Relaxed structures: GaAs0.6875Sb0.3125/In0.0625Al0.8125Ga0.125As on In0.0625Al0.9375As(001)

Each layer is strained to the substrate's lattice, and an alloy is one quasirandom cell.

Bulk In0.0625Al0.8125Ga0.125As, strained in its (001) plane (13 Al, 16 As, 2 Ga and 1 In atoms), relaxed in r2SCAN+rVV10:
32
Lattice="8.0497 0 0 0 8.0497 0 0 0 11.375" pbc="T T T"
In 0.001 -0.001 0.71
Al -0.001 4.027 0.711
Al 4.024 4.026 0.712
Al 4.025 8.047 0.712
As 2.01 4.024 2.133
As 6.038 4.023 2.134
As 2.11 0 2.218
As 5.943 0.003 2.216
Al 2.026 2.028 3.578
Al 6.024 2.028 3.582
Al 2.026 6.022 3.574
Ga 6.024 6.024 3.581
As 0 2.015 4.976
As 4.024 2.023 4.999
As 0.002 6.034 4.978
As 4.021 6.026 5.001
Al 4.026 0 6.398
Ga 8.048 0 6.398
Al 4.026 4.024 6.398
Al 8.047 4.024 6.399
As 2.016 -0.001 7.82
As 6.034 0 7.821
As 2.024 4.026 7.796
As 6.026 4.024 7.798
Al 2.028 2.027 9.218
Al 6.023 2.026 9.219
Al 2.028 6.024 9.218
Al 6.022 6.023 9.218
As 0 2.111 10.579
As 0 5.94 10.578
As 4.026 2.011 10.665
As 4.025 6.038 10.663

A superlattice of the two layers (19 Al, 42 As, 27 Ga, 2 In and 6 Sb atoms), relaxed in r2SCAN:
96
Lattice="8.0497 0 0 0 8.0497 0 0 0 34.7244" pbc="T T T"
Ga 0.071 8.046 0.717
Ga 3.942 8.047 0.722
Ga 0.001 4.028 0.832
Ga 4.024 4.026 0.87
As 2.009 8.045 2.199
Sb 6.032 8.042 2.244
As 2.006 4.03 2.268
As 6.043 4.026 2.281
Ga 2.01 1.989 3.643
Ga 2.018 6.061 3.661
Ga 6.038 2.086 3.759
Ga 6.031 5.956 3.776
As 0.034 2.006 5.107
As 3.989 2.007 5.111
As 0.034 6.043 5.115
As 3.99 6.04 5.155
Ga 0.006 0.002 6.546
Ga 0.095 4.023 6.487
Ga 3.924 3.999 6.526
Ga 4.018 0.024 6.583
As 1.992 0.019 7.997
As 6.06 0.033 7.996
As 1.989 3.999 7.993
Sb 6.054 4.01 8.019
Ga 2.006 6.023 9.358
Ga 1.939 2.02 9.455
Ga 6.04 6.153 9.473
Ga 6.143 1.917 9.567
As 0.052 2.01 11.038
Sb 4.003 1.996 11.032
Sb 0.038 6.045 11.032
Sb 3.984 6.048 11.025
Ga 0.118 0.093 12.548
Ga 0.002 3.941 12.582
Ga 4.033 4.02 12.638
Ga 3.892 8.048 12.644
As 2.017 4.005 14.027
As 6.04 4 14.038
As 1.982 0.02 14.127
Sb 6.053 0.012 14.063
Ga 2.03 2.051 15.517
Ga 6.043 5.93 15.54
Ga 2.006 5.999 15.476
Ga 6.016 2.109 15.577
As 0.013 2.135 16.912
As 0.017 5.914 16.905
As 4.009 6.013 16.948
As 4.009 2.036 16.999
Al 0.018 4.027 18.437
Al 4.004 4.038 18.421
Al 4.023 8.036 18.377
In 8.048 8.047 18.384
As 6.033 4.028 19.83
As 2.015 4.028 19.866
As 2.112 8.045 19.9
As 5.938 8.049 19.895
Al 2.03 2.016 21.284
Al 6.019 2.025 21.274
Al 2.027 6.033 21.287
Ga 6.022 6.028 21.284
As 4.027 2.019 22.707
As 8.047 2.012 22.676
As 0.001 6.037 22.688
As 4.022 6.03 22.714
Al 4.027 0.002 24.113
Ga 8.046 0.002 24.111
Al 4.026 4.023 24.109
Al 8.047 4.021 24.107
As 2.015 0.001 25.536
As 6.033 0.001 25.536
As 2.022 4.025 25.513
As 6.027 4.024 25.515
Al 2.028 2.025 26.939
Al 6.022 2.022 26.936
Al 2.026 6.026 26.938
Al 6.022 6.027 26.935
As 8.047 2.102 28.302
As 8.047 5.949 28.302
As 4.028 2.004 28.387
As 4.027 6.045 28.383
In 0.001 0 29.832
Al 4.032 4.026 29.796
Al 8.039 4.026 29.798
Al 4.025 8.047 29.826
As 2.011 4.022 31.194
As 6.034 4.02 31.234
As 2.115 0 31.347
As 5.938 0.003 31.346
Al 6.018 2.039 32.706
Al 2.029 2.061 32.674
Al 2.027 5.986 32.664
Ga 6.019 6.009 32.702
As 0.013 2.043 34.08
As 4.008 2.062 34.115
As 0.016 6.006 34.076
As 4.004 5.986 34.112
